Relaxed point defects in Sc3Ti2Ge3 (Pnma)

Each is one defect in a periodic cell, named by the atoms that it adds and removes. Nearby atoms may have rearranged, and its site needn't be the most stable one. Unless it was free, the lattice is the bulk crystal's, which may come from another functional.

One Sc vacancy (Ge24Sc23Ti16, net moment 20.6 μB), relaxed in r2SCAN:
63
Lattice="0 -8.1937 -7.1014 10.3707 0 7.1014 20.7414 -16.3874 14.2029" pbc="T T T"
Ti 5.177 -10.252 -3.338
Ge 3.478 -8.152 -3.119
Sc 5.917 -7.806 -1.376
Ge 8.641 -12.365 -0.42
Ge 8.641 -8.101 -0.403
Ti 10.406 -14.422 0.198
Ge 4.996 -6.154 0.667
Sc 7.368 -10.233 1.092
Ti 7.631 -6.129 1.287
Sc 4.482 -3.712 1.416
Sc 9.687 -11.833 2.215
Ti 12.807 -14.351 2.28
Sc 9.72 -8.549 2.258
Sc 12.544 -10.268 2.509
Ge 10.275 -6.097 2.915
Ge 6.982 -4.041 3.125
Ti 15.517 -18.449 3.784
Ge 13.813 -16.302 4.032
Ge 13.826 -12.364 4.032
Ge 10.635 -10.068 4.341
Sc 8.289 -6.214 4.656
Ti 7.953 -2.038 4.843
Sc 11.091 -4.476 4.984
Sc 16.285 -16.003 5.711
Sc 16.323 -12.703 5.722
Ti 13.121 -10.136 5.826
Sc 13.353 -6.298 5.982
Ge 15.731 -10.257 6.448
Ge 19.008 -20.538 6.669
Ge 18.913 -16.336 6.749
Ti 10.345 -2.023 6.936
Ti 20.825 -22.514 7.343
Ge 12.139 -8.28 7.607
Ge 12.14 -4.046 7.568
Ge 15.409 -14.34 7.794
Sc 17.704 -18.453 8.219
Ti 18.015 -14.33 8.395
Sc 14.855 -11.891 8.526
Sc 14.85 -8.596 8.528
Ti 23.208 -22.492 9.326
Sc 20.042 -20.059 9.278
Sc 20.039 -16.766 9.288
Sc 22.912 -18.433 9.615
Ge 20.583 -14.307 9.99
Ge 17.335 -12.216 10.22
Ge 17.347 -8.277 10.223
Ti 15.63 -6.145 10.459
Ge 24.165 -20.592 11.141
Ge 20.931 -18.42 11.363
Sc 18.611 -14.331 11.759
Ti 18.356 -10.253 11.942
Sc 21.475 -15.965 12.072
Sc 21.468 -12.62 12.067
Sc 26.64 -20.898 12.818
Ti 23.498 -18.435 12.957
Sc 23.793 -14.319 13.143
Ge 26.107 -18.45 13.547
Ti 20.697 -10.14 14.001
Ge 22.526 -16.454 14.689
Ge 22.52 -12.156 14.651
Sc 25.235 -16.798 15.61
Ge 27.712 -16.458 17.334
Ti 25.978 -14.35 17.567

One Ti vacancy (Ge24Sc24Ti15, net moment 20.3 μB), relaxed in r2SCAN:
63
Lattice="0 -8.1937 -7.1014 10.3707 0 7.1014 20.7414 -16.3874 14.2029" pbc="T T T"
Ti 5.124 -10.273 -3.332
Ge 3.366 -8.207 -3.048
Sc 5.844 -7.809 -1.558
Ge 8.604 -12.369 -0.454
Ge 8.58 -8.115 -0.462
Ti 10.408 -14.339 0.221
Ge 5.053 -6.145 0.57
Sc 7.347 -10.237 1.072
Ti 7.617 -6.145 1.268
Sc 4.473 -3.716 1.38
Sc 9.664 -11.892 2.149
Sc 9.651 -8.587 2.152
Ti 12.825 -14.339 2.269
Sc 12.527 -10.249 2.48
Ge 10.211 -6.145 2.889
Ge 6.947 -4.036 3.088
Ti 15.495 -18.405 3.769
Ge 13.793 -16.293 4.003
Ge 13.793 -12.385 4.003
Ge 10.534 -10.257 4.229
Sc 8.216 -6.145 4.625
Ti 7.928 -2.066 4.811
Sc 11.067 -7.81 4.966
Sc 11.067 -4.48 4.966
Sc 16.265 -15.994 5.713
Sc 16.265 -12.684 5.713
Ti 13.113 -10.259 5.841
Sc 13.344 -6.145 6.025
Ge 15.717 -10.238 6.451
Ge 18.95 -20.563 6.639
Ge 18.974 -16.309 6.647
Ti 10.317 -2.031 6.897
Ti 20.767 -22.533 7.312
Ge 12.125 -8.281 7.559
Ge 12.125 -4.01 7.559
Ge 15.429 -14.339 7.756
Sc 17.718 -18.441 8.173
Ti 17.972 -14.339 8.412
Sc 14.844 -8.574 8.482
Sc 14.88 -11.966 8.618
Sc 20.035 -16.786 9.25
Sc 20.022 -20.091 9.254
Ti 23.214 -22.533 9.533
Sc 22.898 -18.429 9.581
Ge 20.61 -14.339 9.985
Ge 17.371 -12.156 10.186
Ge 17.317 -8.254 10.189
Ti 15.615 -6.145 10.422
Ge 24.108 -20.471 11.155
Ge 20.904 -18.421 11.331
Sc 18.622 -14.339 11.713
Ti 18.299 -10.224 11.912
Sc 21.471 -15.985 12.072
Sc 21.471 -12.693 12.072
Sc 26.585 -20.869 12.645
Ti 23.484 -18.42 12.943
Sc 23.783 -14.339 13.178
Ge 26.088 -18.44 13.552
Ti 20.688 -10.26 13.998
Ge 22.51 -16.458 14.678
Ge 22.51 -12.22 14.678
Sc 25.251 -16.713 15.72
Ge 27.741 -16.522 17.288

One Ge vacancy (Ge23Sc24Ti16, net moment 24 μB), relaxed in r2SCAN:
63
Lattice="0 -8.1937 -7.1014 10.3707 0 7.1014 20.7414 -16.3874 14.2029" pbc="T T T"
Ti 5.147 -10.236 -3.351
Ge 3.43 -8.121 -3.096
Sc 5.94 -7.784 -1.413
Ge 8.593 -12.372 -0.472
Ge 8.622 -8.132 -0.467
Ti 10.419 -14.339 0.162
Ge 5.049 -6.145 0.657
Sc 7.366 -10.282 1.078
Ti 7.649 -6.145 1.246
Sc 4.475 -3.707 1.395
Sc 9.657 -8.61 2.14
Sc 9.692 -12.174 2.182
Ti 12.76 -14.339 2.315
Sc 12.52 -10.268 2.488
Ge 10.198 -6.145 2.869
Ge 6.951 -4.012 3.085
Ti 15.518 -18.442 3.75
Ge 13.803 -16.32 4.011
Ge 13.803 -12.358 4.011
Ge 10.511 -10.261 4.192
Sc 8.201 -6.145 4.6
Ti 7.934 -2.043 4.811
Sc 11.088 -7.811 4.94
Sc 11.088 -4.479 4.94
Sc 16.259 -15.993 5.693
Sc 16.259 -12.685 5.693
Ti 13.113 -10.222 5.862
Sc 13.424 -6.145 6.017
Ge 15.736 -10.227 6.428
Ge 18.993 -20.546 6.635
Ge 18.963 -16.306 6.63
Ti 10.315 -2.103 6.913
Ti 20.782 -22.533 7.296
Ge 12.122 -8.221 7.589
Ge 12.122 -4.069 7.589
Ge 15.314 -14.339 7.762
Sc 17.737 -18.396 8.18
Ti 17.862 -14.339 8.273
Sc 14.838 -11.882 8.497
Sc 14.846 -8.583 8.496
Sc 20.027 -20.068 9.241
Sc 20.063 -16.504 9.284
Ti 23.174 -22.533 9.383
Sc 22.891 -18.41 9.589
Ge 17.338 -12.248 10.181
Ge 17.321 -8.278 10.187
Ti 15.608 -6.145 10.436
Ge 24.171 -20.557 11.107
Ge 20.882 -18.417 11.293
Sc 18.702 -14.339 11.628
Ti 18.305 -10.247 11.912
Sc 21.466 -16.005 12.074
Sc 21.466 -12.673 12.074
Sc 26.681 -20.894 12.79
Ti 23.484 -18.456 12.964
Sc 23.747 -14.339 13.113
Ge 26.106 -18.451 13.529
Ti 20.686 -10.188 14.014
Ge 22.494 -16.484 14.67
Ge 22.494 -12.194 14.67
Sc 25.208 -16.796 15.599
Ge 27.709 -16.43 17.283
Ti 25.965 -14.339 17.537
